Relaxed structures: Ca2Pd2Zn

In Ca2Pd2Zn, a fraction x of the Zn atoms was replaced by Ag. Every composition used one cell of 10 atoms with 2 of these sites, and the atoms and the lattice relaxed.

Ca2Pd2Zn (C2/m), relaxed in optPBE-vdW (VASP):
{"group": "C2/m", "cell": {"a": 7.22, "b": 8.754, "c": 4.285, "beta": 126.33}, "sites": [["Ca", "4g", 0, 0.3006, 0], ["Pd", "4i", 0.2409, 0.5, 0.7411], ["Zn", "2c", 0, 0, 0.5]]}

Ca2Pd2Zn (C2/m), relaxed in r2SCAN+D3(BJ) (our DFT code):
{"group": "C2/m", "cell": {"a": 7.075, "b": 8.664, "c": 4.205, "beta": 126.39}, "sites": [["Ca", "4g", 0, 0.3011, 0], ["Pd", "4i", 0.2435, 0.5, 0.7439], ["Zn", "2c", 0, 0, 0.5]]}

Ca4Pd4ZnAg (C2/m), relaxed in PBEsol (our DFT code):
{"group": "C2/m", "cell": {"a": 7.136, "b": 8.511, "c": 7.132, "beta": 104.76}, "sites": [["Ag", "2a", 0, 0, 0], ["Ca", "8j", 0.2455, 0.2, 0.752], ["Pd", "4i", 0.1065, 0.5, 0.868], ["Pd", "4i", 0.1327, 0, 0.3928], ["Zn", "2d", 0, 0.5, 0.5]]}

Ca4Pd4ZnAg (C2/m), relaxed in optPBE-vdW (VASP):
{"group": "C2/m", "cell": {"a": 7.322, "b": 8.567, "c": 7.317, "beta": 105.75}, "sites": [["Ag", "2a", 0, 0, 0], ["Ca", "8j", 0.2457, 0.2012, 0.7522], ["Pd", "4i", 0.1041, 0.5, 0.8697], ["Pd", "4i", 0.1311, 0, 0.3951], ["Zn", "2d", 0, 0.5, 0.5]]}

Ca4Pd4ZnAg (C2/m), relaxed in r2SCAN+D3(BJ) (our DFT code):
{"group": "C2/m", "cell": {"a": 7.166, "b": 8.484, "c": 7.159, "beta": 105.16}, "sites": [["Ag", "2a", 0, 0, 0], ["Ca", "8j", 0.2456, 0.2003, 0.7518], ["Pd", "4i", 0.1054, 0.5, 0.8678], ["Pd", "4i", 0.133, 0, 0.3938], ["Zn", "2d", 0, 0.5, 0.5]]}

Ca4Pd4ZnAg (C2/m), relaxed in HSE06 (our DFT code):
{"group": "C2/m", "cell": {"a": 7.289, "b": 8.626, "c": 7.287, "beta": 105.92}, "sites": [["Ag", "2a", 0, 0, 0], ["Ca", "8j", 0.2449, 0.2006, 0.7519], ["Pd", "4i", 0.1047, 0.5, 0.8675], ["Pd", "4i", 0.1336, 0, 0.3944], ["Zn", "2d", 0, 0.5, 0.5]]}

Ca2Pd2Ag (C2/m), relaxed in PBEsol (our DFT code):
{"group": "C2/m", "cell": {"a": 7.224, "b": 8.365, "c": 4.466, "beta": 128.14}, "sites": [["Ag", "2c", 0, 0, 0.5], ["Ca", "4g", 0, 0.2983, 0], ["Pd", "4i", 0.2331, 0.5, 0.7334]]}

Ca2Pd2Ag (started in C2/m), relaxed in optPBE-vdW (VASP):
{"group": "Immm", "cell": {"a": 4.503, "b": 5.925, "c": 8.395}, "sites": [["Ag", "2b", 0, 0.5, 0.5], ["Ca", "4i", 0, 0, 0.2962], ["Pd", "4g", 0, 0.2729, 0]]}
